Relaxed structures from a DFT study of interstitial O in a stack of amorphous SiO2 between Ru(0001) electrodes with 1.1 more O per nm²

They can include metastable forms and reference structures, such as a clean host or a free molecule. Learned potentials proposed many of the starting structures, and made any amorphous part.

A periodic cell (O75Ru75Si36), relaxed in r2SCAN:
186
Lattice="9.7515 0 0 0.3751 9.7442 0 0.5397 -0.2174 29.5115" pbc="T T T"
Ru 9.422 0.54 0.027
Ru 7.538 2.55 0.01
Ru 5.682 4.49 0.01
Ru 1.215 5.796 0.011
Ru 6.432 7.053 0.024
Ru 9.063 7.735 0.034
Ru 4.557 8.967 0.024
Ru 7.182 9.652 0.043
Ru 1.917 8.412 0.061
Ru 3.785 0.806 2.031
Ru 6.414 1.46 2.03
Ru 1.921 2.756 2.016
Ru 4.539 3.396 2.028
Ru 7.165 4.053 2.049
Ru 5.3 5.998 2.039
Ru 1.162 0.169 2.074
Ru 9.048 2.095 2.059
Ru 9.795 4.693 2.055
Ru 2.672 5.343 2.078
Ru 7.911 6.648 2.054
Ru 0.76 7.275 2.092
Ru 3.435 7.936 2.084
Ru 6.056 8.593 2.077
Ru 8.68 9.246 2.074
Ru 9.426 0.598 4.216
Ru 2.311 1.253 4.194
Ru 4.927 1.888 4.187
Ru 7.549 2.54 4.214
Ru 0.434 3.189 4.202
Ru 3.055 3.832 4.199
Ru 5.676 4.485 4.195
Ru 8.308 5.137 4.197
Ru 1.176 5.778 4.205
Ru 3.815 6.436 4.204
Ru 6.43 7.08 4.218
Ru 9.056 7.73 4.216
Ru 1.921 8.383 4.196
Ru 4.558 9.047 4.201
Ru 7.174 9.688 4.223
Ru 1.192 0.149 6.327
Ru 9.065 2.116 6.341
Ru 1.919 2.755 6.345
Ru 7.163 4.07 6.33
Ru 9.794 4.698 6.349
Ru 7.933 6.638 6.343
Ru 0.819 7.315 6.339
Ru 6.032 8.592 6.342
Ru 8.686 9.248 6.345
Ru 3.8 0.81 6.356
Ru 6.414 1.461 6.362
Ru 4.56 3.405 6.356
Ru 2.677 5.362 6.355
Ru 5.293 5.999 6.359
Ru 3.42 7.96 6.354
Ru 6.835 0.011 8.435
Ru 9.381 0.635 8.446
Ru 2.296 1.254 8.401
Ru 4.857 1.907 8.401
Ru 7.556 2.488 8.427
Ru 0.497 3.214 8.399
Ru 3.053 3.852 8.398
Ru 5.66 4.468 8.4
Ru 8.289 5.09 8.412
Ru 1.213 5.796 8.396
Ru 3.777 6.437 8.403
Ru 6.471 7.125 8.415
Ru 9.028 7.714 8.39
Ru 1.943 8.415 8.402
Ru 4.522 9.041 8.405
O 7.943 1.06 9.807
O 7.814 7.728 10.083
O 8.108 5.105 10.388
Si 8.1 6.52 11.156
O 9.56 6.76 11.858
O 6.877 6.59 12.219
O 5.537 8.857 12.622
O 2.717 0.496 12.844
O 4.31 6.472 12.98
Si 5.716 7.284 13.076
O 1.841 5.566 13.155
Si 0.724 6.765 13.179
Si 4.226 0.153 13.443
O 1.541 8.147 13.363
O 4.974 1.525 13.881
Si 3.319 5.527 13.856
O 4.054 4.078 13.983
Si 2.404 9.303 14.04
O 9.435 6.732 14.424
O 6.189 7.232 14.609
O 3.912 8.967 14.644
O 0.43 2.683 14.713
O 7.98 4.41 14.736
Si 4.393 2.734 14.829
O 1.202 0.312 15.209
O 3.002 2.207 15.426
O 3.005 6.089 15.351
Si 9.053 3.474 15.544
Si 8.704 5.756 15.451
Si 1.471 1.849 15.658
O 5.41 2.972 16.071
O 9.784 4.807 16.222
Si 6.289 7.189 16.202
O 7.735 6.513 16.48
O 8.507 2.483 16.732
Si 3.469 6.49 16.83
O 6.289 8.689 16.781
O 5.097 6.318 16.881
O 1.203 2.251 17.217
O 3.13 8.038 17.191
Si 5.641 2.693 17.659
O 6.312 1.242 17.95
Si 9.553 2.539 18.015
O 2.69 5.639 17.986
Si 6.211 9.472 18.187
O 6.598 3.788 18.34
O 4.196 2.792 18.387
O 9.212 3.97 18.721
Si 3.417 8.608 18.683
O 4.694 9.572 18.722
O 2.15 9.466 19.126
O 9.591 1.464 19.227
Si 7.739 4.402 19.285
O 7.421 5.982 19.312
O 7.058 8.654 19.284
Si 2.825 5.949 19.595
O 3.723 7.317 19.646
Si 3.646 3.026 19.882
Si 1.202 0.96 19.978
O 2.265 2.192 20.084
Si 7.56 7.376 20.112
O 3.432 4.598 20.207
O 9.125 7.601 20.372
O 1.556 6.31 20.514
O 7.723 3.804 20.794
O 4.809 2.623 20.951
O 0.835 0.357 21.416
Si 10.066 6.801 21.407
O 6.795 7.209 21.537
O 9.378 5.474 22.034
Si 8.493 4.127 22.171
O 3.592 1.025 22.474
Si 4.665 2.237 22.503
O 10.281 7.851 22.624
O 9.413 2.885 22.687
Si 1.284 9.281 22.797
Si 6.701 7.855 23.012
O 7.758 9.116 23.079
O 5.99 1.613 23.177
O 5.228 8.485 23.203
O 7.344 4.335 23.279
O 2.707 8.705 23.283
O 4.156 3.494 23.4
Si 4.05 9.523 23.5
O 0.539 0.672 23.915
Si 6.944 0.623 24.026
Si 9.515 2.086 24.107
O 6.935 6.742 24.17
O 8.062 1.602 24.622
Si 7.062 5.184 24.616
O 3.786 0.502 24.945
Si 4.201 4.12 24.895
O 3.266 5.413 25.07
O 10.108 3.096 25.235
O 6.273 -0.178 25.25
O 5.706 4.579 25.268
O 8.241 4.966 25.69
O 3.615 2.984 25.932
Si 9.634 4.325 26.225
O 0.943 5.557 26.188
Si 3.801 1.43 26.255
Si 2.479 6.045 26.347
O 2.698 7.674 26.293
Si 5.945 -0.193 26.818
O 5.253 1.31 27.056
O 2.702 0.624 27.177
O 5.025 8.575 27.221
Si 3.311 8.675 27.45
O 7.664 9.21 27.573
O 9.457 3.752 27.74
O 3.045 5.471 27.773
Ru 2.792 1.019 29.486
Ru 5.433 1.69 29.464
Ru 0.91 2.987 29.488
Ru 3.596 3.645 29.501
Ru 8.845 4.887 29.483
Ru 4.293 6.163 29.499

A periodic cell (O75Ru75Si36), relaxed in r2SCAN:
186
Lattice="9.7515 0 0 0.3751 9.7442 0 0.5397 -0.2174 29.5115" pbc="T T T"
Ru 9.457 0.507 0.049
Ru 7.574 2.519 0.037
Ru 3.094 3.829 0.019
Ru 5.71 4.458 0.034
Ru 1.244 5.762 0.04
Ru 3.783 6.349 0.012
Ru 6.459 7.015 0.042
Ru 4.587 8.939 0.039
Ru 9.093 7.703 0.056
Ru 1.946 8.384 0.079
Ru 7.215 9.621 0.055
Ru 6.447 1.429 2.048
Ru 1.949 2.722 2.04
Ru 1.196 0.138 2.092
Ru 3.816 0.771 2.05
Ru 9.085 2.066 2.081
Ru 4.57 3.361 2.067
Ru 7.199 4.017 2.072
Ru 9.823 4.654 2.088
Ru 2.704 5.302 2.102
Ru 5.329 5.965 2.057
Ru 7.939 6.615 2.068
Ru 0.792 7.242 2.116
Ru 3.464 7.901 2.103
Ru 6.087 8.554 2.083
Ru 8.714 9.207 2.101
Ru 9.457 0.569 4.233
Ru 2.343 1.22 4.232
Ru 4.971 1.852 4.203
Ru 7.584 2.499 4.241
Ru 0.463 3.141 4.243
Ru 3.082 3.794 4.236
Ru 5.714 4.45 4.219
Ru 8.326 5.1 4.208
Ru 1.21 5.743 4.222
Ru 3.846 6.4 4.223
Ru 6.454 7.043 4.236
Ru 9.085 7.691 4.235
Ru 1.952 8.351 4.22
Ru 4.582 9 4.215
Ru 7.2 9.664 4.215
Ru 3.856 0.76 6.336
Ru 9.827 4.677 6.339
Ru 8.694 9.198 6.311
Ru 1.22 0.121 6.354
Ru 6.491 1.451 6.383
Ru 9.058 2.085 6.375
Ru 1.956 2.724 6.386
Ru 4.594 3.364 6.38
Ru 7.223 3.981 6.364
Ru 2.711 5.318 6.379
Ru 5.332 5.977 6.383
Ru 7.963 6.604 6.358
Ru 0.857 7.272 6.357
Ru 3.444 7.91 6.368
Ru 6.058 8.575 6.369
Ru 9.474 0.457 8.423
Ru 4.936 1.84 8.396
Ru 3.073 3.826 8.444
Ru 5.697 4.453 8.406
Ru 8.313 5.049 8.404
Ru 1.254 5.758 8.421
Ru 3.869 6.373 8.42
Ru 6.481 7.143 8.412
Ru 9.064 7.702 8.402
Ru 1.947 8.412 8.433
Ru 4.524 8.975 8.409
Ru 7.197 9.67 8.389
Ru 2.427 1.212 8.502
Ru 0.572 3.281 8.489
O 7.78 7.76 10.073
Ru 0.575 1.649 10.256
O 7.948 5.122 10.348
Si 8.036 6.527 11.139
O 9.511 6.714 11.825
O 9.931 1.644 11.888
O 6.838 6.619 12.22
O 5.512 8.881 12.618
O 2.707 0.527 12.795
O 4.277 6.486 12.976
Si 0.683 6.785 13.146
Si 5.675 7.309 13.077
O 1.809 5.594 13.15
O 1.486 8.183 13.282
Si 4.193 0.174 13.435
O 4.946 1.541 13.888
Si 3.284 5.547 13.858
O 4.013 4.095 13.992
Si 2.346 9.342 13.968
O 9.405 6.772 14.402
O 6.146 7.263 14.609
O 3.841 8.982 14.607
O 0.422 2.753 14.723
O 7.957 4.456 14.742
Si 4.363 2.749 14.835
O 1.147 0.349 15.142
O 2.979 2.207 15.433
Si 8.68 5.807 15.445
O 2.976 6.117 15.351
Si 1.439 1.868 15.638
Si 9.034 3.526 15.551
O 5.383 2.995 16.076
O 9.755 4.864 16.232
Si 6.257 7.224 16.2
O 7.714 6.572 16.472
O 8.486 2.522 16.729
Si 3.447 6.516 16.829
O 6.24 8.725 16.778
O 5.075 6.34 16.88
O 1.175 2.236 17.21
O 3.115 8.064 17.196
Si 5.623 2.718 17.663
O 6.293 1.266 17.956
Si 9.534 2.547 18.011
O 2.671 5.661 17.985
Si 6.185 9.497 18.191
O 6.583 3.81 18.348
O 4.181 2.817 18.395
O 9.203 3.978 18.726
Si 3.399 8.628 18.691
O 4.672 9.598 18.741
O 2.127 9.475 19.138
O 9.57 1.476 19.23
Si 7.732 4.417 19.289
O 7.424 5.999 19.317
O 7.038 8.665 19.273
Si 2.806 5.968 19.594
O 3.708 7.333 19.65
Si 3.627 3.045 19.889
Si 1.182 0.976 19.982
O 2.248 2.206 20.085
Si 7.545 7.397 20.112
O 3.405 4.616 20.213
O 9.106 7.638 20.385
O 1.532 6.333 20.505
O 7.716 3.822 20.801
O 4.788 2.644 20.962
O 0.825 0.382 21.426
Si 10.051 6.828 21.408
O 6.776 7.23 21.537
O 9.363 5.502 22.038
Si 8.491 4.146 22.175
O 3.584 1.039 22.494
Si 4.657 2.251 22.513
O 10.279 7.871 22.629
O 9.419 2.909 22.689
Si 1.281 9.301 22.804
Si 6.696 7.868 23.017
O 7.753 9.128 23.081
O 5.984 1.624 23.182
O 5.224 8.497 23.224
O 7.349 4.344 23.294
O 2.702 8.722 23.296
O 4.156 3.505 23.42
Si 4.047 9.536 23.516
O 0.54 0.692 23.923
Si 6.945 0.637 24.028
Si 9.517 2.107 24.107
O 6.939 6.753 24.173
O 8.062 1.622 24.617
Si 7.068 5.197 24.628
Si 4.209 4.126 24.915
O 3.788 0.507 24.966
O 3.27 5.415 25.093
O 10.11 3.114 25.239
O 6.284 -0.162 25.26
O 5.714 4.591 25.284
O 8.246 4.981 25.706
O 3.631 2.989 25.956
Si 9.64 4.337 26.238
O 0.949 5.571 26.209
Si 3.817 1.434 26.277
O 2.718 7.677 26.316
Si 2.488 6.049 26.371
Si 5.967 -0.183 26.829
O 5.269 1.314 27.076
O 2.727 0.622 27.208
O 5.054 8.575 27.238
Si 3.341 8.672 27.472
O 7.691 9.233 27.58
O 9.479 3.75 27.75
O 3.054 5.468 27.795
Ru 2.821 0.988 29.508
Ru 5.472 1.656 29.489
Ru 0.944 2.959 29.507
Ru 8.874 4.858 29.502

A periodic cell (O75Ru75Si36), relaxed in r2SCAN:
186
Lattice="9.7515 0 0 0.3751 9.7442 0 0.5397 -0.2174 29.5115" pbc="T T T"
Ru 9.439 0.474 0.043
Ru 7.548 2.483 0.029
Ru 3.074 3.794 0.014
Ru 5.696 4.424 0.031
Ru 1.235 5.731 0.03
Ru 3.77 6.315 0.003
Ru 6.449 6.981 0.043
Ru 9.075 7.668 0.049
Ru 4.574 8.902 0.036
Ru 1.937 8.349 0.075
Ru 7.199 9.587 0.053
Ru 6.429 1.39 2.046
Ru 1.931 2.689 2.037
Ru 1.18 0.1 2.089
Ru 3.804 0.736 2.053
Ru 9.067 2.028 2.076
Ru 4.557 3.327 2.051
Ru 7.183 3.984 2.069
Ru 9.811 4.625 2.075
Ru 2.688 5.274 2.098
Ru 5.315 5.931 2.064
Ru 7.927 6.581 2.076
Ru 0.777 7.209 2.113
Ru 3.452 7.868 2.101
Ru 6.072 8.523 2.093
Ru 8.698 9.175 2.09
Ru 9.44 0.529 4.221
Ru 2.328 1.18 4.215
Ru 4.947 1.817 4.208
Ru 7.565 2.465 4.224
Ru 0.446 3.117 4.228
Ru 3.069 3.759 4.22
Ru 5.694 4.413 4.222
Ru 8.325 5.064 4.219
Ru 1.192 5.705 4.224
Ru 3.829 6.362 4.223
Ru 6.444 7.007 4.237
Ru 9.072 7.663 4.24
Ru 1.941 8.311 4.22
Ru 4.572 8.972 4.219
Ru 7.191 9.619 4.228
Ru 1.194 0.083 6.359
Ru 3.817 0.733 6.364
Ru 6.438 1.384 6.392
Ru 9.071 2.034 6.364
Ru 1.939 2.681 6.369
Ru 4.569 3.329 6.375
Ru 7.189 3.982 6.363
Ru 9.814 4.629 6.371
Ru 2.693 5.281 6.381
Ru 5.307 5.925 6.368
Ru 7.949 6.561 6.358
Ru 0.833 7.232 6.359
Ru 3.44 7.884 6.364
Ru 6.055 8.529 6.365
Ru 8.702 9.184 6.359
Ru 9.46 0.548 8.412
Ru 2.32 1.176 8.429
Ru 4.94 1.832 8.421
Ru 7.555 2.443 8.418
Ru 0.475 3.105 8.421
Ru 3.056 3.769 8.422
Ru 5.666 4.385 8.423
Ru 8.302 5.03 8.441
Ru 1.242 5.714 8.423
Ru 3.805 6.371 8.422
Ru 6.476 7.055 8.422
Ru 9.045 7.696 8.404
Ru 1.956 8.323 8.423
Ru 4.532 8.961 8.424
Ru 7.202 9.634 8.424
O 7.767 7.747 10.088
O 8.088 5.116 10.418
Si 8.093 6.541 11.162
O 9.566 6.806 11.823
O 3.15 0.604 12.023
O 6.929 6.601 12.293
O 5.699 8.915 12.604
O 1.979 1.01 12.863
O 4.341 6.556 12.973
O 1.859 5.69 13.147
Si 5.76 7.344 13.094
Si 4.302 0.273 13.197
Si 0.706 6.851 13.156
O 1.441 8.278 13.335
O 4.941 1.638 13.802
Si 3.331 5.634 13.857
O 4.024 4.169 14.02
Si 2.207 9.507 13.989
O 3.777 9.218 14.306
O 9.414 6.791 14.398
O 0.455 2.757 14.747
O 7.987 4.463 14.748
O 6.131 7.35 14.654
Si 4.381 2.798 14.819
O 1.155 0.38 15.324
O 3.022 6.229 15.34
Si 8.707 5.82 15.442
O 3.018 2.241 15.458
Si 9.068 3.544 15.565
Si 1.482 1.931 15.717
O 5.421 3.003 16.053
O 9.793 4.89 16.224
Si 6.287 7.247 16.239
O 7.74 6.579 16.47
O 8.527 2.558 16.757
Si 3.484 6.582 16.831
O 6.283 8.733 16.849
O 5.104 6.351 16.902
O 3.215 8.15 17.17
O 1.225 2.378 17.264
Si 5.648 2.749 17.648
O 6.332 1.307 17.96
Si 9.561 2.639 18.048
O 2.666 5.755 17.975
Si 6.226 9.546 18.239
O 6.597 3.857 18.322
O 4.207 2.843 18.385
O 9.201 4.07 18.739
Si 3.434 8.705 18.682
O 4.337 -0.082 18.782
O 2.153 9.569 19.072
O 9.599 1.561 19.257
Si 7.715 4.484 19.286
O 7.377 6.062 19.301
O 7.074 8.744 19.346
Si 2.827 6.026 19.59
O 3.703 7.408 19.648
Si 3.663 3.094 19.882
Si 1.218 1.034 19.977
O 2.278 2.267 20.1
Si 7.56 7.432 20.134
O 3.467 4.676 20.169
O 9.133 7.618 20.367
O 1.568 6.344 20.537
O 7.696 3.886 20.795
O 4.811 2.687 20.964
O 0.871 0.381 21.397
Si 10.07 6.834 21.418
O 6.812 7.237 21.563
O 9.382 5.511 22.05
Si 8.48 4.172 22.174
O 3.617 1.036 22.462
Si 4.672 2.263 22.508
O 10.279 7.897 22.623
O 9.391 2.915 22.669
Si 1.296 9.32 22.79
Si 6.71 7.881 23.04
O 7.764 9.143 23.094
O 6.004 1.643 23.176
O 5.232 8.5 23.224
O 7.341 4.371 23.293
O 2.711 8.737 23.288
O 4.148 3.498 23.426
Si 4.059 9.547 23.506
O 0.546 0.718 23.893
Si 6.95 0.654 24.036
Si 9.514 2.125 24.095
O 6.944 6.77 24.199
O 8.071 1.632 24.63
Si 7.06 5.207 24.639
O 3.79 0.533 24.947
Si 4.197 4.125 24.92
O 3.251 5.41 25.085
O 10.114 3.137 25.215
O 6.278 -0.147 25.259
O 5.7 4.601 25.282
O 8.233 4.975 25.715
O 3.628 2.99 25.967
Si 9.635 4.34 26.237
O 0.933 5.582 26.207
Si 3.81 1.432 26.278
O 2.708 7.675 26.307
Si 2.475 6.05 26.365
Si 5.957 -0.193 26.829
O 5.258 1.304 27.081
O 2.717 0.609 27.193
O 5.044 8.563 27.221
Si 3.333 8.663 27.469
O 7.681 9.211 27.575
O 9.48 3.737 27.74
O 3.044 5.462 27.783
Ru 2.804 0.959 29.505
Ru 5.453 1.629 29.486
Ru 0.928 2.925 29.503
Ru 8.86 4.823 29.5

A periodic cell (O75Ru75Si36), relaxed in r2SCAN:
186
Lattice="9.7515 0 0 0.3751 9.7442 0 0.5397 -0.2174 29.5115" pbc="T T T"
Ru 9.455 0.509 0.037
Ru 7.563 2.52 0.018
Ru 3.089 3.831 0
Ru 5.713 4.455 0.024
Ru 1.248 5.765 0.02
Ru 3.787 6.351 -0.002
Ru 6.465 7.017 0.034
Ru 9.09 7.699 0.04
Ru 4.586 8.936 0.033
Ru 7.214 9.621 0.043
Ru 1.945 8.378 0.069
Ru 3.819 0.771 2.032
Ru 6.449 1.43 2.037
Ru 1.944 2.724 2.025
Ru 4.577 3.363 2.043
Ru 1.192 0.138 2.08
Ru 9.081 2.064 2.071
Ru 7.198 4.018 2.06
Ru 9.827 4.659 2.065
Ru 2.702 5.312 2.084
Ru 5.332 5.964 2.057
Ru 7.942 6.617 2.066
Ru 0.787 7.238 2.105
Ru 3.47 7.897 2.092
Ru 6.089 8.552 2.084
Ru 8.717 9.208 2.08
Ru 9.458 0.562 4.218
Ru 2.347 1.214 4.196
Ru 4.963 1.851 4.196
Ru 7.574 2.5 4.223
Ru 0.465 3.147 4.227
Ru 3.084 3.803 4.192
Ru 5.71 4.443 4.221
Ru 8.341 5.099 4.212
Ru 1.211 5.736 4.212
Ru 3.844 6.4 4.217
Ru 6.458 7.044 4.236
Ru 9.084 7.698 4.229
Ru 1.955 8.348 4.188
Ru 4.588 9.007 4.202
Ru 7.213 9.656 4.199
Ru 3.833 0.771 6.278
Ru 0.849 7.269 6.341
Ru 1.223 0.132 6.371
Ru 6.446 1.426 6.408
Ru 9.086 2.071 6.354
Ru 1.967 2.704 6.378
Ru 4.59 3.351 6.393
Ru 7.212 4.021 6.362
Ru 9.827 4.669 6.361
Ru 2.714 5.321 6.368
Ru 5.323 5.964 6.362
Ru 7.971 6.593 6.353
Ru 3.466 7.928 6.367
Ru 6.062 8.569 6.374
Ru 8.723 9.218 6.352
Ru 9.498 0.593 8.409
Ru 7.552 2.49 8.418
Ru 0.52 3.14 8.412
Ru 3.055 3.859 8.403
Ru 5.684 4.409 8.417
Ru 8.326 5.075 8.439
Ru 1.253 5.745 8.406
Ru 3.834 6.435 8.419
Ru 6.469 7.112 8.418
Ru 9.082 7.741 8.402
Ru 1.907 8.311 8.399
Ru 7.264 9.644 8.402
Ru 2.238 1.241 8.481
Ru 5.033 1.93 8.488
Ru 4.588 8.911 8.469
O 3.826 0.763 9.572
O 7.788 7.823 10.059
O 8.082 5.189 10.405
Si 8.067 6.615 11.15
O 9.521 6.871 11.856
O 6.837 6.686 12.202
O 5.483 8.929 12.614
O 2.653 0.565 12.871
O 4.272 6.532 12.98
O 1.8 5.632 13.14
Si 5.671 7.359 13.07
Si 0.682 6.83 13.181
Si 4.173 0.222 13.44
O 1.495 8.209 13.398
O 4.928 1.592 13.875
Si 3.276 5.588 13.852
O 4.01 4.14 13.99
Si 2.365 9.36 14.071
O 9.384 6.766 14.415
O 6.156 7.303 14.6
O 3.882 9.027 14.649
O 0.4 2.725 14.728
O 7.944 4.438 14.739
Si 4.356 2.795 14.833
O 1.174 0.361 15.253
O 2.951 6.149 15.344
O 2.97 2.265 15.442
Si 8.661 5.792 15.446
Si 9.019 3.513 15.556
Si 1.443 1.904 15.683
O 5.379 3.023 16.074
O 9.744 4.853 16.225
Si 6.25 7.237 16.193
O 7.689 6.549 16.471
O 8.48 2.524 16.748
Si 3.428 6.537 16.824
O 6.26 8.728 16.792
O 5.055 6.361 16.86
O 1.176 2.315 17.238
O 3.095 8.085 17.19
Si 5.609 2.734 17.662
O 6.281 1.283 17.951
Si 9.523 2.59 18.033
O 2.658 5.681 17.982
Si 6.181 9.513 18.197
O 6.564 3.828 18.347
O 4.165 2.829 18.392
O 4.287 -0.129 18.726
O 9.177 4.021 18.733
Si 3.384 8.653 18.683
O 2.118 9.516 19.119
O 9.564 1.515 19.245
Si 7.701 4.447 19.294
O 7.379 6.026 19.313
O 7.024 8.699 19.3
Si 2.798 5.988 19.591
O 3.69 7.36 19.644
Si 3.622 3.066 19.89
Si 1.177 1.002 19.986
O 2.24 2.234 20.097
Si 7.528 7.415 20.121
O 3.413 4.641 20.204
O 9.095 7.633 20.375
O 1.527 6.343 20.508
O 7.687 3.848 20.803
O 4.783 2.659 20.959
O 0.823 0.384 21.419
Si 10.04 6.833 21.407
O 6.772 7.235 21.549
O 9.358 5.505 22.036
Si 8.473 4.157 22.175
O 3.585 1.038 22.477
Si 4.652 2.255 22.507
O 10.264 7.881 22.623
O 9.395 2.912 22.679
Si 1.27 9.309 22.801
Si 6.687 7.876 23.028
O 7.745 9.135 23.083
O 5.983 1.632 23.169
O 5.212 8.499 23.225
O 7.337 4.358 23.297
O 2.69 8.73 23.294
O 4.145 3.502 23.418
Si 4.037 9.542 23.511
O 0.527 0.702 23.915
Si 6.935 0.647 24.026
Si 9.502 2.117 24.101
O 6.931 6.764 24.185
O 8.051 1.63 24.62
Si 7.055 5.206 24.634
Si 4.195 4.13 24.912
O 3.777 0.524 24.954
O 3.254 5.418 25.077
O 10.1 3.128 25.225
O 6.267 -0.153 25.252
O 5.698 4.599 25.282
O 8.232 4.985 25.711
O 3.62 2.995 25.956
Si 9.63 4.344 26.234
O 0.938 5.579 26.203
Si 3.806 1.439 26.273
O 2.71 7.681 26.301
Si 2.479 6.055 26.358
Si 5.957 -0.183 26.823
O 5.259 1.316 27.071
O 2.717 0.622 27.198
O 5.044 8.576 27.227
Si 3.33 8.672 27.463
O 7.683 9.226 27.567
O 9.474 3.749 27.742
O 3.055 5.471 27.776
Ru 2.819 0.989 29.498
Ru 5.469 1.659 29.482
Ru 0.945 2.955 29.498
Ru 8.876 4.859 29.491

A periodic cell (O75Ru75Si36), relaxed in r2SCAN:
186
Lattice="9.7515 0 0 0.3751 9.7442 0 0.5397 -0.2174 29.5115" pbc="T T T"
Ru 2.274 1.177 0.006
Ru 7.561 2.493 0.046
Ru 0.391 3.141 0.005
Ru 3.088 3.793 0.029
Ru 5.7 4.427 0.042
Ru 8.328 5.04 0.005
Ru 1.242 5.734 0.039
Ru 3.777 6.314 0.013
Ru 4.583 8.902 0.047
Ru 9.446 0.475 0.053
Ru 6.458 6.987 0.053
Ru 9.082 7.672 0.061
Ru 1.94 8.346 0.086
Ru 7.205 9.587 0.065
Ru 1.19 0.101 2.095
Ru 3.809 0.741 2.063
Ru 6.437 1.391 2.054
Ru 9.078 2.033 2.088
Ru 1.94 2.691 2.051
Ru 4.56 3.33 2.063
Ru 7.193 3.989 2.085
Ru 9.819 4.627 2.088
Ru 2.696 5.275 2.106
Ru 5.321 5.937 2.072
Ru 7.935 6.582 2.087
Ru 0.782 7.21 2.123
Ru 3.455 7.866 2.11
Ru 6.083 8.524 2.102
Ru 8.706 9.175 2.1
Ru 9.454 0.529 4.217
Ru 2.343 1.183 4.229
Ru 4.963 1.817 4.22
Ru 7.57 2.466 4.233
Ru 0.448 3.118 4.247
Ru 3.078 3.759 4.239
Ru 5.699 4.423 4.213
Ru 8.332 5.064 4.236
Ru 1.204 5.707 4.232
Ru 3.837 6.361 4.233
Ru 6.452 7.013 4.248
Ru 1.946 8.313 4.226
Ru 4.581 8.972 4.211
Ru 7.197 9.626 4.235
Ru 9.075 7.665 4.255
Ru 1.207 0.087 6.36
Ru 3.832 0.745 6.397
Ru 6.45 1.39 6.361
Ru 9.069 2.044 6.394
Ru 1.947 2.686 6.375
Ru 4.576 3.32 6.404
Ru 7.207 3.979 6.394
Ru 9.826 4.636 6.386
Ru 2.702 5.287 6.388
Ru 5.32 5.938 6.383
Ru 7.957 6.563 6.363
Ru 0.842 7.232 6.368
Ru 3.441 7.888 6.368
Ru 6.07 8.535 6.392
Ru 8.702 9.189 6.378
Ru 9.528 0.516 8.409
Ru 2.35 1.195 8.442
Ru 0.436 3.104 8.433
Ru 3.101 3.762 8.441
Ru 5.651 4.452 8.419
Ru 1.24 5.722 8.426
Ru 3.817 6.366 8.432
Ru 6.48 7.07 8.431
Ru 9.056 7.719 8.409
Ru 1.944 8.33 8.428
Ru 4.492 8.916 8.426
Ru 4.842 1.858 8.496
Ru 7.644 2.527 8.479
Ru 8.324 5.029 8.476
Ru 7.219 9.577 8.467
O 6.429 1.437 9.604
O 7.801 7.806 10.09
O 8.107 5.183 10.448
Si 8.089 6.609 11.187
O 9.545 6.869 11.889
O 6.863 6.687 12.242
O 5.511 8.935 12.648
O 2.688 0.568 12.89
O 4.298 6.543 13.015
Si 5.698 7.364 13.107
O 1.827 5.638 13.171
Si 0.709 6.836 13.211
O 1.523 8.216 13.418
Si 4.204 0.227 13.475
O 4.953 1.598 13.91
Si 3.302 5.595 13.883
O 4.039 4.148 14.017
Si 2.39 9.369 14.091
O 9.416 6.779 14.451
O 6.181 7.314 14.637
O 3.903 9.037 14.681
O 0.411 2.734 14.752
O 7.962 4.458 14.771
Si 4.376 2.803 14.863
O 1.195 0.372 15.267
O 2.977 6.152 15.376
O 2.984 2.281 15.464
Si 8.687 5.806 15.48
Si 9.033 3.524 15.583
Si 1.458 1.914 15.703
O 5.396 3.026 16.105
Si 6.275 7.246 16.231
O 9.765 4.859 16.256
O 7.718 6.566 16.506
O 8.491 2.533 16.772
O 6.276 8.736 16.833
O 5.081 6.364 16.893
Si 3.454 6.541 16.855
O 3.122 8.088 17.22
O 1.189 2.318 17.261
Si 5.622 2.739 17.693
O 6.296 1.29 17.991
O 2.681 5.685 18.012
Si 9.536 2.595 18.056
Si 6.196 9.521 18.236
O 4.176 2.835 18.419
O 6.576 3.837 18.373
Si 3.399 8.659 18.713
O 4.301 -0.123 18.765
O 9.191 4.026 18.759
O 2.13 9.525 19.134
O 9.576 1.521 19.269
Si 7.715 4.453 19.318
O 7.395 6.033 19.333
O 7.036 8.707 19.342
Si 2.813 5.991 19.622
O 3.697 7.368 19.68
Si 3.633 3.07 19.917
Si 1.189 1.006 20.009
O 2.251 2.239 20.125
Si 7.542 7.416 20.15
O 3.429 4.645 20.236
O 9.109 7.633 20.404
O 1.536 6.337 20.535
O 7.696 3.854 20.826
O 4.796 2.659 20.982
O 0.836 0.378 21.438
Si 10.052 6.83 21.435
O 6.786 7.222 21.576
O 9.367 5.503 22.066
Si 8.481 4.156 22.2
O 3.604 1.022 22.487
Si 4.663 2.245 22.528
O 9.402 2.906 22.698
O 10.275 7.878 22.651
Si 1.283 9.305 22.822
Si 6.699 7.866 23.054
O 7.755 9.126 23.106
O 5.997 1.626 23.188
O 5.223 8.486 23.249
O 7.344 4.35 23.322
O 2.702 8.723 23.312
O 4.146 3.484 23.444
Si 4.05 9.532 23.528
O 0.543 0.701 23.933
Si 6.947 0.64 24.047
Si 9.513 2.112 24.12
O 6.941 6.756 24.213
O 8.064 1.621 24.641
Si 7.057 5.196 24.659
Si 4.193 4.117 24.935
O 3.788 0.522 24.968
O 3.244 5.4 25.096
O 10.108 3.125 25.243
O 6.276 -0.158 25.273
O 5.694 4.595 25.301
O 8.227 4.968 25.741
O 3.625 2.983 25.984
O 0.928 5.576 26.225
Si 3.809 1.426 26.294
Si 9.63 4.333 26.257
O 2.709 7.67 26.318
Si 2.472 6.044 26.376
Si 5.958 -0.198 26.842
O 5.259 1.298 27.097
O 2.719 0.602 27.212
O 5.047 8.556 27.235
Si 3.336 8.655 27.481
O 7.684 9.215 27.589
O 9.478 3.73 27.761
O 3.045 5.46 27.794
Ru 5.461 1.626 29.501
